Relaxed structures from a DFT study of these cases:
- tricarbonyl(2,3-dimethylbutadiene)ruthenium adsorbed on a full inhibitor layer of bis(dimethylamino)dimethylsilane (bound by SiMe2(NMe2)2 → SiC4H12N* + C2H6N*; 1.1 per nm²) on bare TiN(100)
- the reaction [C2H6N]* + Ru(dmbd)(CO)3 → [C2H6N]Ru(dmbd)(CO)2* + CO (Ru(dmbd)(CO)3 = tricarbonyl(2,3-dimethylbutadiene)ruthenium) at a full inhibitor layer of bis(dimethylamino)dimethylsilane (bound by SiMe2(NMe2)2 → SiC4H12N* + C2H6N*; 1.1 per nm²) on bare TiN(100)
- tricarbonyl(2,3-dimethylbutadiene)ruthenium adsorbed on a full inhibitor layer of bis(dimethylamino)dimethylsilane (bound by SiMe2(NMe2)2 → SiC4H12N* + C2H6N*; 1.1 per nm²), less one molecule per cell, on bare TiN(100)
- the reaction [C2H6N]* + Ru(dmbd)(CO)3 → [C2H6N]Ru(dmbd)(CO)2* + CO (Ru(dmbd)(CO)3 = tricarbonyl(2,3-dimethylbutadiene)ruthenium) at a full inhibitor layer of bis(dimethylamino)dimethylsilane (bound by SiMe2(NMe2)2 → SiC4H12N* + C2H6N*; 1.1 per nm²), less one molecule per cell, on bare TiN(100)

They can include metastable forms and reference structures, such as a clean host or a free molecule. Learned potentials proposed many of the starting structures, and made any amorphous part.

A slab (C21H46N84O3RuSi2Ti80), relaxed in r2SCAN+rVV10 with the first 80 atoms held:
237
Lattice="13.3585 0 0 0 13.3585 0 0 0 27.5" pbc="T T F"
N 0 0 6
N 6.679 0 6
Ti 4.676 0.668 6
Ti 11.355 0.668 6
N 2.672 1.336 6
N 9.351 1.336 6
Ti 0.668 2.004 6
Ti 7.347 2.004 6
N 5.343 2.672 6
N 12.023 2.672 6
Ti 3.34 3.34 6
Ti 10.019 3.34 6
N 1.336 4.008 6
N 8.015 4.008 6
Ti 6.011 4.676 6
Ti 12.691 4.676 6
N 4.008 5.343 6
N 10.687 5.343 6
Ti 2.004 6.011 6
Ti 8.683 6.011 6
N 0 6.679 6
N 6.679 6.679 6
Ti 4.676 7.347 6
Ti 11.355 7.347 6
N 2.672 8.015 6
N 9.351 8.015 6
Ti 0.668 8.683 6
Ti 7.347 8.683 6
N 5.343 9.351 6
N 12.023 9.351 6
Ti 3.34 10.019 6
Ti 10.019 10.019 6
N 1.336 10.687 6
N 8.015 10.687 6
Ti 6.011 11.355 6
Ti 12.691 11.355 6
N 4.008 12.023 6
N 10.687 12.023 6
Ti 2.004 12.691 6
Ti 8.683 12.691 6
Ti 0 0 8.112
Ti 6.679 0 8.112
N 4.676 0.668 8.112
N 11.355 0.668 8.112
Ti 2.672 1.336 8.112
Ti 9.351 1.336 8.112
N 0.668 2.004 8.112
N 7.347 2.004 8.112
Ti 5.343 2.672 8.112
Ti 12.023 2.672 8.112
N 3.34 3.34 8.112
N 10.019 3.34 8.112
Ti 1.336 4.008 8.112
Ti 8.015 4.008 8.112
N 6.011 4.676 8.112
N 12.691 4.676 8.112
Ti 4.008 5.343 8.112
Ti 10.687 5.343 8.112
N 2.004 6.011 8.112
N 8.683 6.011 8.112
Ti 0 6.679 8.112
Ti 6.679 6.679 8.112
N 4.676 7.347 8.112
N 11.355 7.347 8.112
Ti 2.672 8.015 8.112
Ti 9.351 8.015 8.112
N 0.668 8.683 8.112
N 7.347 8.683 8.112
Ti 5.343 9.351 8.112
Ti 12.023 9.351 8.112
N 3.34 10.019 8.112
N 10.019 10.019 8.112
Ti 1.336 10.687 8.112
Ti 8.015 10.687 8.112
N 6.011 11.355 8.112
N 12.691 11.355 8.112
Ti 4.008 12.023 8.112
Ti 10.687 12.023 8.112
N 2.004 12.691 8.112
N 8.683 12.691 8.112
Ti 4.696 0.665 10.22
Ti 11.392 0.658 10.206
N 2.678 1.33 10.239
N 9.362 1.338 10.234
Ti 0.661 1.976 10.215
Ti 7.33 1.992 10.224
N 5.341 2.67 10.226
N 12.024 2.672 10.235
Ti 3.339 3.325 10.226
Ti 10.025 3.358 10.226
N 1.332 4.003 10.243
N 8.014 4.009 10.227
Ti 6.005 4.67 10.219
Ti 12.678 4.688 10.243
N 10.689 5.344 10.237
N 4.005 5.35 10.233
Ti 2.002 6.022 10.23
Ti 8.711 6.021 10.226
N 6.676 6.68 10.235
N 13.357 6.679 10.237
Ti 11.35 7.332 10.22
Ti 4.668 7.381 10.21
N 2.669 8.017 10.231
N 9.34 8.021 10.231
Ti 0.668 8.675 10.223
Ti 7.309 8.696 10.226
N 12.026 9.356 10.238
Ti 3.377 10.001 10.237
Ti 10.022 10.009 10.218
N 1.346 10.683 10.238
N 8.016 10.687 10.232
Ti 6.007 11.347 10.229
Ti 12.702 11.383 10.209
N 4.004 12.023 10.248
N 10.683 12.025 10.237
Ti 1.981 12.701 10.214
Ti 8.664 12.699 10.223
N 6.678 13.353 10.234
N 5.343 9.355 10.265
N 0.003 13.357 10.253
Ti 2.585 1.357 12.225
Ti 9.367 1.365 12.215
Ti 12.049 2.655 12.223
Ti 5.369 2.774 12.232
Ti 8.012 4.011 12.208
Ti 3.979 5.348 12.213
Ti 0.089 6.65 12.232
Ti 6.662 6.655 12.218
Ti 9.268 8.061 12.219
Ti 12.047 9.436 12.215
Ti 1.328 10.689 12.218
Ti 8.016 10.687 12.219
Ti 3.985 11.935 12.227
Ti 10.668 12.034 12.222
N 11.35 0.67 12.35
Ti 1.344 4.001 12.252
Ti 10.633 5.23 12.311
N 4.675 7.325 12.331
Ti 2.676 8.049 12.273
N 6.012 11.366 12.339
N 2.023 12.682 12.344
Ti 6.812 13.342 12.296
N 0.668 2.003 12.355
N 7.35 2.014 12.358
N 3.343 3.334 12.37
N 10.017 3.319 12.4
N 6.007 4.691 12.385
N 12.692 4.678 12.385
N 2.005 6.008 12.376
N 8.673 6.022 12.359
N 0.65 8.691 12.366
N 7.346 8.684 12.39
N 3.34 10.026 12.394
N 10.022 10.023 12.377
N 12.684 11.344 12.364
N 8.712 12.693 12.389
Ti 0.001 13.331 12.524
Ti 5.366 9.332 12.594
N 4.669 0.665 12.679
N 11.35 7.371 12.683
Si 5.01 0.738 14.373
Si 11.231 7.129 14.388
H 5.658 3.236 14.526
O 2.557 7.915 14.545
N 0.037 13.317 14.514
N 6.67 0.098 14.627
N 5.361 9.275 14.602
N 10.611 5.468 14.664
H 12.802 1.938 14.779
H 7.6 1.994 14.811
O 1.566 3.866 14.768
H 8.584 6.058 14.832
H 7.042 8.026 14.776
H 9.089 8.47 14.759
H 6.191 11.397 14.757
H 0.983 11.463 14.765
H 12.488 4.518 14.873
H 0.278 6.563 14.867
H 8.67 0.597 15.016
C 5.051 2.483 15.045
H 8.882 4.33 15.043
H 3.517 10.201 14.97
H 4.034 2.868 15.099
H 7.884 11.803 15.055
H 3.486 12.212 15.064
C 7.668 0.993 15.227
H 11.081 3.492 15.177
C 12.881 7.258 15.25
C 10.073 8.342 15.223
H 13.291 8.265 15.154
H 10.534 9.334 15.237
C 6.848 12.128 15.222
H 2.776 0.431 15.306
C 12.742 0.972 15.291
C 11.496 4.496 15.315
C 9.275 5.334 15.253
C 0.264 12.121 15.274
C 2.246 4.522 15.439
C 2.787 7.192 15.415
C 6.415 8.678 15.386
H 12.703 11.524 15.434
C 3.714 13.226 15.39
H 11.669 0.76 15.477
C 4.397 9.848 15.509
O 6.078 5.409 15.708
H 7.08 9.431 15.853
C 4.96 5.488 15.952
H 5.453 2.452 16.064
H 4.81 10.684 16.096
H 6.005 8.078 16.213
H 7.555 1.042 16.319
H 13.218 1.102 16.279
H 9.305 5.457 16.345
H 12.771 7.03 16.315
H 9.889 8.033 16.258
H 4.056 9.111 16.255
H 6.681 12.15 16.307
H 0.686 12.341 16.269
H 11.572 4.681 16.397
H 3.994 13.178 16.448
Ru 3.164 5.731 16.567
H 0.517 5.309 17.642
H 1.233 3.086 18.016
C 1.462 5.735 17.96
H 2.91 2.678 18.391
H 1.375 6.719 18.406
C 3.934 6.712 18.402
H 4.957 7.073 18.429
C 2.438 4.797 18.46
C 2.089 3.35 18.639
C 3.741 5.315 18.69
H 3.2 7.443 18.717
H 4.83 3.44 18.756
H 5.835 4.894 18.823
C 4.887 4.458 19.139
H 1.805 3.163 19.68
H 4.9 4.404 20.232

A slab (C21H46N84O3RuSi2Ti80), relaxed in r2SCAN+rVV10 with the first 80 atoms held:
237
Lattice="13.3585 0 0 0 13.3585 0 0 0 27.5" pbc="T T F"
N 0 0 6
N 6.679 0 6
Ti 4.676 0.668 6
Ti 11.355 0.668 6
N 2.672 1.336 6
N 9.351 1.336 6
Ti 0.668 2.004 6
Ti 7.347 2.004 6
N 5.343 2.672 6
N 12.023 2.672 6
Ti 3.34 3.34 6
Ti 10.019 3.34 6
N 1.336 4.008 6
N 8.015 4.008 6
Ti 6.011 4.676 6
Ti 12.691 4.676 6
N 4.008 5.343 6
N 10.687 5.343 6
Ti 2.004 6.011 6
Ti 8.683 6.011 6
N 0 6.679 6
N 6.679 6.679 6
Ti 4.676 7.347 6
Ti 11.355 7.347 6
N 2.672 8.015 6
N 9.351 8.015 6
Ti 0.668 8.683 6
Ti 7.347 8.683 6
N 5.343 9.351 6
N 12.023 9.351 6
Ti 3.34 10.019 6
Ti 10.019 10.019 6
N 1.336 10.687 6
N 8.015 10.687 6
Ti 6.011 11.355 6
Ti 12.691 11.355 6
N 4.008 12.023 6
N 10.687 12.023 6
Ti 2.004 12.691 6
Ti 8.683 12.691 6
Ti 0 0 8.112
Ti 6.679 0 8.112
N 4.676 0.668 8.112
N 11.355 0.668 8.112
Ti 2.672 1.336 8.112
Ti 9.351 1.336 8.112
N 0.668 2.004 8.112
N 7.347 2.004 8.112
Ti 5.343 2.672 8.112
Ti 12.023 2.672 8.112
N 3.34 3.34 8.112
N 10.019 3.34 8.112
Ti 1.336 4.008 8.112
Ti 8.015 4.008 8.112
N 6.011 4.676 8.112
N 12.691 4.676 8.112
Ti 4.008 5.343 8.112
Ti 10.687 5.343 8.112
N 2.004 6.011 8.112
N 8.683 6.011 8.112
Ti 0 6.679 8.112
Ti 6.679 6.679 8.112
N 4.676 7.347 8.112
N 11.355 7.347 8.112
Ti 2.672 8.015 8.112
Ti 9.351 8.015 8.112
N 0.668 8.683 8.112
N 7.347 8.683 8.112
Ti 5.343 9.351 8.112
Ti 12.023 9.351 8.112
N 3.34 10.019 8.112
N 10.019 10.019 8.112
Ti 1.336 10.687 8.112
Ti 8.015 10.687 8.112
N 6.011 11.355 8.112
N 12.691 11.355 8.112
Ti 4.008 12.023 8.112
Ti 10.687 12.023 8.112
N 2.004 12.691 8.112
N 8.683 12.691 8.112
Ti 4.693 0.663 10.24
Ti 11.394 0.656 10.204
N 2.679 1.337 10.239
N 9.366 1.338 10.23
Ti 0.664 1.981 10.218
Ti 7.332 1.99 10.214
N 5.34 2.676 10.221
N 12.028 2.672 10.233
Ti 3.344 3.357 10.239
Ti 10.035 3.357 10.219
N 1.332 4.005 10.248
N 8.009 4.008 10.224
Ti 5.977 4.693 10.212
Ti 12.687 4.69 10.246
N 10.684 5.343 10.236
Ti 2.022 6.014 10.231
Ti 8.689 6.024 10.232
N 0.005 6.677 10.236
Ti 4.664 7.346 10.247
Ti 11.346 7.327 10.231
N 2.668 8.016 10.241
N 9.335 8.018 10.238
Ti 0.661 8.673 10.219
Ti 7.294 8.675 10.234
N 12.022 9.354 10.237
Ti 3.384 10 10.229
Ti 10.02 10.005 10.217
N 1.345 10.681 10.235
N 8.014 10.679 10.232
Ti 6.011 11.349 10.223
Ti 12.7 11.381 10.209
N 4.003 12.021 10.243
N 10.682 12.023 10.234
Ti 1.976 12.699 10.21
Ti 8.667 12.699 10.217
N 6.679 13.352 10.227
N 0.003 0 10.25
N 4.004 5.351 10.274
N 6.672 6.677 10.253
N 5.341 9.352 10.257
Ti 2.58 1.353 12.223
Ti 9.371 1.362 12.209
Ti 5.37 2.749 12.223
Ti 12.047 2.656 12.222
Ti 8.022 4.002 12.195
Ti 0.071 6.654 12.234
Ti 9.27 8.055 12.226
Ti 12.04 9.431 12.216
Ti 1.322 10.692 12.215
Ti 8.02 10.685 12.215
Ti 3.986 11.939 12.22
Ti 10.669 12.031 12.22
N 11.35 0.667 12.347
N 0.663 1.998 12.346
N 7.356 2.008 12.336
Ti 1.333 4.003 12.288
N 6.039 4.639 12.273
Ti 10.628 5.231 12.312
Ti 6.665 6.631 12.338
N 4.661 7.383 12.292
Ti 2.664 8.065 12.281
N 0.643 8.696 12.347
N 6.018 11.372 12.318
N 2.021 12.681 12.34
Ti 6.817 13.342 12.286
N 3.34 3.319 12.368
N 10.018 3.315 12.392
N 12.683 4.679 12.373
N 1.988 6.023 12.364
N 8.67 6.012 12.357
N 7.345 8.686 12.391
N 3.342 10.033 12.385
N 10.018 10.02 12.379
N 12.682 11.342 12.36
N 8.715 12.689 12.382
Ti 3.99 5.345 12.478
Ti 13.356 13.33 12.535
N 4.674 0.652 12.633
Ti 5.378 9.339 12.625
N 11.342 7.367 12.689
Si 5.027 0.782 14.329
H 5.684 3.309 14.417
C 4.956 5.781 14.384
Si 11.295 7.081 14.403
O 6.106 6.207 14.498
O 2.437 8.114 14.545
N 0.034 13.307 14.507
N 6.688 0.156 14.592
O 1.386 3.945 14.62
N 10.586 5.453 14.649
N 5.46 9.382 14.599
H 0.371 6.421 14.706
H 7.319 8.428 14.746
H 6.181 11.473 14.749
H 12.801 1.93 14.78
H 7.629 2.05 14.768
H 1.014 11.467 14.751
C 5.094 2.537 14.933
H 12.422 4.419 14.878
H 8.586 6.155 14.852
H 9.271 8.531 14.913
H 8.689 0.646 14.986
H 8.792 4.411 15.017
H 3.558 10.181 15.008
H 7.881 11.856 15.04
H 4.095 2.95 15.057
H 10.961 3.447 15.128
C 2.295 4.567 15.053
H 3.543 12.252 15.074
C 7.688 1.051 15.188
C 9.245 5.387 15.244
C 12.986 7.075 15.178
C 2.856 7.212 15.165
H 0.047 8.082 15.19
C 6.851 12.197 15.205
H 2.795 0.465 15.278
C 12.751 0.966 15.295
C 11.419 4.428 15.295
C 10.271 8.351 15.315
H 10.789 9.316 15.296
C 0.296 12.117 15.27
C 6.622 8.983 15.366
C 3.745 13.282 15.37
H 11.685 0.747 15.5
C 4.459 9.86 15.529
H 12.747 11.51 15.452
H 7.153 9.845 15.804
H 5.552 2.487 15.921
Ru 3.499 5.674 15.933
H 4.835 10.697 16.137
H 12.923 6.722 16.213
H 6.335 8.342 16.202
H 4.174 9.073 16.241
H 7.57 1.108 16.279
H 13.246 1.1 16.27
H 9.297 5.479 16.337
H 6.685 12.235 16.29
H 0.736 12.35 16.252
H 11.483 4.589 16.38
H 10.144 8.053 16.36
H 4.028 13.269 16.427
H 6.736 4.478 16.778
H 5.888 6.813 17.062
C 4.924 6.465 17.412
H 3.998 2.407 17.537
C 4.859 5.049 17.645
H 2.289 2.801 17.733
H 5.977 3.183 17.733
C 6.133 4.258 17.664
C 3.566 4.512 17.888
C 2.487 5.452 17.919
H 1.484 5.041 17.958
C 3.298 3.046 18.072
H 4.413 7.156 18.077
H 2.605 6.396 18.437
H 6.723 4.556 18.536
H 3.352 2.789 19.135

A slab (C21H46N84O3RuSi2Ti80), relaxed in r2SCAN+rVV10 with the first 80 atoms held:
237
Lattice="13.3585 0 0 0 13.3585 0 0 0 27.5" pbc="T T F"
N 0 0 6
N 6.679 0 6
Ti 4.676 0.668 6
Ti 11.355 0.668 6
N 2.672 1.336 6
N 9.351 1.336 6
Ti 0.668 2.004 6
Ti 7.347 2.004 6
N 5.343 2.672 6
N 12.023 2.672 6
Ti 3.34 3.34 6
Ti 10.019 3.34 6
N 1.336 4.008 6
N 8.015 4.008 6
Ti 6.011 4.676 6
Ti 12.691 4.676 6
N 4.008 5.343 6
N 10.687 5.343 6
Ti 2.004 6.011 6
Ti 8.683 6.011 6
N 0 6.679 6
N 6.679 6.679 6
Ti 4.676 7.347 6
Ti 11.355 7.347 6
N 2.672 8.015 6
N 9.351 8.015 6
Ti 0.668 8.683 6
Ti 7.347 8.683 6
N 5.343 9.351 6
N 12.023 9.351 6
Ti 3.34 10.019 6
Ti 10.019 10.019 6
N 1.336 10.687 6
N 8.015 10.687 6
Ti 6.011 11.355 6
Ti 12.691 11.355 6
N 4.008 12.023 6
N 10.687 12.023 6
Ti 2.004 12.691 6
Ti 8.683 12.691 6
Ti 0 0 8.112
Ti 6.679 0 8.112
N 4.676 0.668 8.112
N 11.355 0.668 8.112
Ti 2.672 1.336 8.112
Ti 9.351 1.336 8.112
N 0.668 2.004 8.112
N 7.347 2.004 8.112
Ti 5.343 2.672 8.112
Ti 12.023 2.672 8.112
N 3.34 3.34 8.112
N 10.019 3.34 8.112
Ti 1.336 4.008 8.112
Ti 8.015 4.008 8.112
N 6.011 4.676 8.112
N 12.691 4.676 8.112
Ti 4.008 5.343 8.112
Ti 10.687 5.343 8.112
N 2.004 6.011 8.112
N 8.683 6.011 8.112
Ti 0 6.679 8.112
Ti 6.679 6.679 8.112
N 4.676 7.347 8.112
N 11.355 7.347 8.112
Ti 2.672 8.015 8.112
Ti 9.351 8.015 8.112
N 0.668 8.683 8.112
N 7.347 8.683 8.112
Ti 5.343 9.351 8.112
Ti 12.023 9.351 8.112
N 3.34 10.019 8.112
N 10.019 10.019 8.112
Ti 1.336 10.687 8.112
Ti 8.015 10.687 8.112
N 6.011 11.355 8.112
N 12.691 11.355 8.112
Ti 4.008 12.023 8.112
Ti 10.687 12.023 8.112
N 2.004 12.691 8.112
N 8.683 12.691 8.112
N 0.004 0 10.25
Ti 4.693 0.663 10.24
Ti 11.393 0.655 10.204
N 2.68 1.338 10.24
N 9.366 1.338 10.23
Ti 0.665 1.981 10.219
Ti 7.333 1.99 10.215
N 5.34 2.676 10.222
N 12.029 2.672 10.233
Ti 3.343 3.358 10.239
Ti 10.035 3.356 10.218
N 1.333 4.005 10.249
N 8.009 4.008 10.223
Ti 5.978 4.692 10.209
Ti 12.688 4.689 10.245
N 10.685 5.342 10.233
Ti 2.022 6.014 10.229
Ti 8.689 6.024 10.232
N 0.005 6.677 10.236
Ti 4.663 7.349 10.244
Ti 11.345 7.327 10.233
N 2.668 8.018 10.24
N 9.335 8.017 10.239
Ti 0.66 8.674 10.216
Ti 7.296 8.675 10.237
N 12.021 9.354 10.238
Ti 3.383 10.001 10.229
Ti 10.019 10.004 10.218
N 1.345 10.682 10.235
N 8.014 10.679 10.232
Ti 6.012 11.35 10.224
Ti 12.7 11.381 10.209
N 4.004 12.022 10.243
N 10.682 12.022 10.235
Ti 1.978 12.7 10.211
Ti 8.666 12.699 10.219
N 6.68 13.353 10.23
N 4.005 5.352 10.27
N 6.672 6.678 10.253
N 5.341 9.353 10.256
Ti 2.581 1.354 12.223
Ti 9.371 1.361 12.21
Ti 12.048 2.654 12.222
Ti 5.37 2.751 12.222
Ti 8.023 4.001 12.195
Ti 0.07 6.655 12.231
Ti 9.267 8.053 12.23
Ti 12.04 9.429 12.217
Ti 1.323 10.693 12.214
Ti 8.021 10.684 12.216
Ti 3.986 11.941 12.221
Ti 10.669 12.031 12.221
N 11.351 0.666 12.348
N 0.664 1.999 12.348
N 7.356 2.009 12.338
Ti 1.335 4.005 12.29
N 6.039 4.64 12.269
Ti 10.631 5.227 12.309
Ti 6.667 6.634 12.338
N 4.658 7.387 12.291
Ti 2.661 8.066 12.278
N 0.641 8.696 12.342
N 6.022 11.374 12.321
N 2.022 12.681 12.339
Ti 6.817 13.341 12.292
N 3.34 3.322 12.368
N 10.018 3.312 12.389
N 12.685 4.677 12.37
N 1.988 6.023 12.363
N 8.67 6.011 12.36
N 7.344 8.682 12.393
N 3.34 10.034 12.385
N 10.018 10.019 12.381
N 12.683 11.342 12.36
N 8.715 12.688 12.385
Ti 3.989 5.35 12.461
Ti -0.001 13.329 12.535
N 4.673 0.658 12.636
Ti 5.373 9.341 12.614
N 11.344 7.361 12.69
Si 5.019 0.794 14.333
H 5.653 3.329 14.421
C 4.934 5.795 14.371
Si 11.265 7.07 14.402
O 6.093 6.209 14.476
O 2.388 8.123 14.533
N 0.044 13.302 14.508
N 6.677 0.169 14.605
O 1.415 3.957 14.627
N 10.603 5.42 14.639
N 5.478 9.424 14.588
H 1.039 11.469 14.748
H 12.824 1.927 14.787
H 7.622 2.061 14.769
H 8.576 6.043 14.837
H 0.335 6.467 14.769
H 7.573 9.634 14.807
H 6.154 11.493 14.78
C 5.082 2.55 14.945
H 12.468 4.439 14.864
H 9.132 8.336 14.865
H 8.679 0.655 14.999
H 8.856 4.308 15.018
H 3.54 10.108 15.009
H 4.082 2.954 15.09
H 11.035 3.424 15.108
C 2.307 4.576 15.096
H 7.849 11.87 15.113
H 3.58 12.237 15.088
H 2.774 0.428 15.239
C 7.679 1.064 15.196
C 9.265 5.306 15.236
C 12.935 7.119 15.218
C 2.806 7.223 15.158
H 13.341 8.132 15.214
H 10.561 9.291 15.229
C 6.817 12.218 15.243
C 12.766 0.962 15.299
C 11.465 4.417 15.28
H 6.945 8.074 15.328
C 10.145 8.281 15.274
C 6.719 9.144 15.29
C 0.318 12.114 15.269
C 3.739 13.28 15.365
H 11.698 0.75 15.501
C 4.452 9.818 15.529
H 12.774 11.501 15.457
H 5.559 2.499 15.925
Ru 3.504 5.722 15.942
H 4.193 9.006 16.221
H 4.782 10.663 16.153
H 0.76 12.352 16.249
H 7.56 1.129 16.287
H 13.262 1.089 16.275
H 9.314 5.407 16.329
H 12.855 6.788 16.258
H 10.036 7.998 16.326
H 6.684 9.515 16.323
H 6.619 12.272 16.323
H 11.522 4.574 16.366
H 3.999 13.301 16.428
H 6.824 4.828 16.548
H 5.833 7.119 16.859
C 4.941 6.686 17.296
C 6.326 4.574 17.487
H 6.249 3.491 17.569
C 5.005 5.277 17.574
H 4.353 2.57 17.672
H 2.627 2.849 17.913
C 3.775 4.655 17.926
C 2.628 5.514 17.985
H 4.409 7.346 17.974
H 1.665 5.028 18.103
C 3.626 3.187 18.197
H 6.972 4.919 18.3
H 2.7 6.483 18.464
H 3.738 2.997 19.27

A slab (C21H46N84O3RuSi2Ti80), relaxed in r2SCAN+rVV10 with the first 80 atoms held:
237
Lattice="13.3585 0 0 0 13.3585 0 0 0 27.5" pbc="T T F"
N 0 0 6
N 6.679 0 6
Ti 4.676 0.668 6
Ti 11.355 0.668 6
N 2.672 1.336 6
N 9.351 1.336 6
Ti 0.668 2.004 6
Ti 7.347 2.004 6
N 5.343 2.672 6
N 12.023 2.672 6
Ti 3.34 3.34 6
Ti 10.019 3.34 6
N 1.336 4.008 6
N 8.015 4.008 6
Ti 6.011 4.676 6
Ti 12.691 4.676 6
N 4.008 5.343 6
N 10.687 5.343 6
Ti 2.004 6.011 6
Ti 8.683 6.011 6
N 0 6.679 6
N 6.679 6.679 6
Ti 4.676 7.347 6
Ti 11.355 7.347 6
N 2.672 8.015 6
N 9.351 8.015 6
Ti 0.668 8.683 6
Ti 7.347 8.683 6
N 5.343 9.351 6
N 12.023 9.351 6
Ti 3.34 10.019 6
Ti 10.019 10.019 6
N 1.336 10.687 6
N 8.015 10.687 6
Ti 6.011 11.355 6
Ti 12.691 11.355 6
N 4.008 12.023 6
N 10.687 12.023 6
Ti 2.004 12.691 6
Ti 8.683 12.691 6
Ti 0 0 8.112
Ti 6.679 0 8.112
N 4.676 0.668 8.112
N 11.355 0.668 8.112
Ti 2.672 1.336 8.112
Ti 9.351 1.336 8.112
N 0.668 2.004 8.112
N 7.347 2.004 8.112
Ti 5.343 2.672 8.112
Ti 12.023 2.672 8.112
N 3.34 3.34 8.112
N 10.019 3.34 8.112
Ti 1.336 4.008 8.112
Ti 8.015 4.008 8.112
N 6.011 4.676 8.112
N 12.691 4.676 8.112
Ti 4.008 5.343 8.112
Ti 10.687 5.343 8.112
N 2.004 6.011 8.112
N 8.683 6.011 8.112
Ti 0 6.679 8.112
Ti 6.679 6.679 8.112
N 4.676 7.347 8.112
N 11.355 7.347 8.112
Ti 2.672 8.015 8.112
Ti 9.351 8.015 8.112
N 0.668 8.683 8.112
N 7.347 8.683 8.112
Ti 5.343 9.351 8.112
Ti 12.023 9.351 8.112
N 3.34 10.019 8.112
N 10.019 10.019 8.112
Ti 1.336 10.687 8.112
Ti 8.015 10.687 8.112
N 6.011 11.355 8.112
N 12.691 11.355 8.112
Ti 4.008 12.023 8.112
Ti 10.687 12.023 8.112
N 2.004 12.691 8.112
N 8.683 12.691 8.112
N 0.004 0.001 10.25
Ti 4.687 0.65 10.245
Ti 11.39 0.66 10.203
N 2.679 1.337 10.239
N 9.366 1.341 10.232
Ti 0.664 1.977 10.22
Ti 7.34 1.989 10.211
N 5.342 2.673 10.237
N 12.029 2.673 10.236
Ti 3.344 3.357 10.222
Ti 10.035 3.359 10.225
N 1.332 4.003 10.244
N 8.011 4.011 10.233
Ti 5.98 4.7 10.212
Ti 12.68 4.69 10.236
N 10.684 5.344 10.247
Ti 2.028 6.003 10.22
Ti 8.692 6.029 10.248
N 0.005 6.677 10.243
Ti 4.677 7.339 10.225
Ti 11.34 7.331 10.247
N 2.67 8.018 10.238
N 9.335 8.018 10.234
Ti 0.649 8.677 10.218
Ti 7.306 8.672 10.234
N 5.345 9.352 10.246
N 12.02 9.355 10.239
Ti 3.385 10.015 10.212
Ti 10.022 9.996 10.226
N 1.342 10.681 10.231
N 8.015 10.682 10.234
Ti 6.01 11.358 10.225
Ti 12.699 11.384 10.209
N 4.003 12.022 10.227
N 10.682 12.023 10.236
Ti 1.983 12.697 10.215
Ti 8.667 12.704 10.22
N 6.68 13.356 10.232
N 4.006 5.348 10.261
N 6.676 6.677 10.255
Ti 2.584 1.362 12.221
Ti 9.371 1.366 12.214
Ti 5.363 2.744 12.212
Ti 12.052 2.652 12.227
Ti 8.02 4.002 12.211
Ti 0.079 6.663 12.235
Ti 2.674 8.047 12.224
Ti 9.246 8.05 12.249
Ti 12.05 9.428 12.223
Ti 1.321 10.686 12.207
Ti 8.017 10.697 12.215
Ti 3.985 11.925 12.229
Ti 10.668 12.034 12.221
Ti 6.812 0.006 12.301
N 11.35 0.669 12.338
N 7.353 2.016 12.344
Ti 1.335 4.012 12.251
N 6.027 4.632 12.293
Ti 10.663 5.227 12.332
N 4.651 7.373 12.271
N 3.331 10.018 12.327
N 6.022 11.376 12.321
N 2.014 12.68 12.332
N 0.669 2.004 12.366
N 3.341 3.324 12.366
N 10.026 3.317 12.401
N 12.698 4.675 12.367
N 1.999 6.026 12.382
N 8.672 6.005 12.376
Ti 6.646 6.631 12.356
N 0.664 8.69 12.386
N 7.334 8.691 12.386
N 10.019 10.026 12.377
N 12.684 11.346 12.361
N 8.712 12.696 12.386
Ti 3.97 5.346 12.471
Ti 5.379 9.331 12.546
Ti 0 13.328 12.539
N 4.661 0.673 12.631
N 11.356 7.372 12.681
Si 4.842 0.351 14.335
H 1.667 4.847 14.441
O 6.029 6.282 14.426
Si 11.001 7.241 14.38
H 8.495 7.953 14.434
C 4.886 5.793 14.458
N 5.256 9.326 14.5
H 4.164 11.22 14.451
N 13.329 13.32 14.514
N 6.598 0.139 14.601
H 3.147 9.361 14.591
N 10.726 5.499 14.674
H 12.952 1.999 14.775
H 0.66 11.357 14.817
H 6.472 11.419 14.789
H 6.954 2.217 14.872
H 2.228 3.155 14.861
H 12.795 5.082 14.921
H 8.609 5.581 14.857
H 1.672 6.633 14.932
C 9.449 8.125 14.945
C 3.941 12.185 14.92
H 2.865 12.37 14.927
H 9.621 9.201 15.004
H 7.278 9.518 15.016
H 8.374 1.178 15.056
H 4.34 2.693 15.117
H 8.094 12.097 15.073
C 12.712 1.038 15.245
H 11.711 3.728 15.244
H 9.345 3.997 15.172
C 2.11 4.178 15.185
C 4.013 8.994 15.153
C 7.018 12.244 15.232
H 11.608 0.948 15.295
C 7.297 1.256 15.251
C 9.462 5.078 15.307
H 13.32 7.589 15.31
H 3.913 7.916 15.271
H 12.354 9.06 15.288
C 0.041 12.12 15.305
C 4.17 1.664 15.429
C 11.834 4.81 15.352
C 6.34 9.172 15.446
H 3.087 1.511 15.472
C 12.316 7.978 15.464
H 12.407 11.658 15.475
H 6.472 8.128 15.75
C 2.026 6.727 15.959
H 9.261 7.762 15.961
H 4.258 12.033 15.958
Ru 3.768 5.38 16.161
H 3.955 9.433 16.162
H 13.078 1.089 16.28
H 7.143 1.237 16.336
H 2.067 7.753 16.308
H 0.479 12.311 16.297
H 6.835 12.254 16.315
H 4.554 1.543 16.445
H 11.849 5.044 16.425
H 9.466 5.282 16.385
H 6.149 9.753 16.362
H 12.059 7.832 16.519
C 1.745 4.399 16.56
C 5.118 4.207 16.734
C 1.672 5.752 16.957
H 1.891 2.339 17.134
O 6.048 3.645 17.136
C 4.6 6.608 17.281
C 1.454 3.267 17.499
H 0.371 3.109 17.575
O 5.041 7.38 18.019
C 1.31 6.181 18.347
H 0.221 6.28 18.438
H 1.831 3.449 18.505
H 1.743 7.157 18.571
H 1.641 5.478 19.11
